Crystal record: Sr2Bi2Se7 (Imma)

This crystal was derived from Sr2Bi2O7 (Imma; itself a constructed crystal) by replacing O by Se.

VASP relaxed the cell in r2SCAN, with PBE PAW potentials (Se, Sr_sv, Bi_d), a 520 eV cutoff, Gaussian smearing of 0.1 eV. A copy was also relaxed with PBEsol (VASP) and the machine-learned potential SevenNet-0.

Computing times, on virtual CPUs of a shared AMD EPYC server
Method | k-points | One run
r2SCAN (VASP) | 5×5×5 | not given
r2SCAN (GPAW) | 5×5×5 | 74 min on 8 CPUs
PBEsol (VASP) | 5×5×5 | not given
MS0 (VASP) | 5×5×5 | not given
HSE06 (VASP) | 3×3×3 | not given
SevenNet-0 | n/a | under 1 s on 1 CPU
One run is the wall time to compute the 22-atom cell from scratch, at fixed geometry with those k-points, plus any analysis of its bands, orbitals and charges, which differs between methods.

The cell's proportions changed by 41% as it relaxed. A machine-learned potential finds that this structure, once disturbed, distorts and gains at least 27 meV per atom. The density of states is a broadened average over interpolated bands, and can be 20% or more from the value at the Fermi level itself.

Property | r2SCAN | PBEsol | SevenNet-0
Formation energy (eV/atom) | −0.860 | −0.754 | −0.786
Volume per atom (Å³) | 30.80 | 29.88 | 31.61
Bulk modulus (GPa) | n/a | n/a | 36
Density of states within 0.4 eV of E_F (states/eV per atom) | 0.28 | 0.28 | n/a

It has no band gap in r2SCAN, and the states at the Fermi level are mainly Se p.

At 0 K, SevenNet-0 finds it unstable, with imaginary vibration at the zone centre (down to 115i cm⁻¹).

data_Sr2Bi2Se7
_symmetry_space_group_name_H-M 'Imma'
_symmetry_Int_Tables_number 74
_cell_length_a 11.03
_cell_length_b 11.251
_cell_length_c 10.922
_cell_angle_alpha 90
_cell_angle_beta 90
_cell_angle_gamma 90
loop_
_atom_site_label
_atom_site_fract_x
_atom_site_fract_y
_atom_site_fract_z
Se1 0 0.75 0.0717
Se2 0.3682 0.25 0.0072
Se3 0.1271 0.0185 0.2349
Sr1 0.25 0.25 0.75
Sr2 0 0 0.5
Bi1 0.25 0.25 0.25
Bi2 0 0 0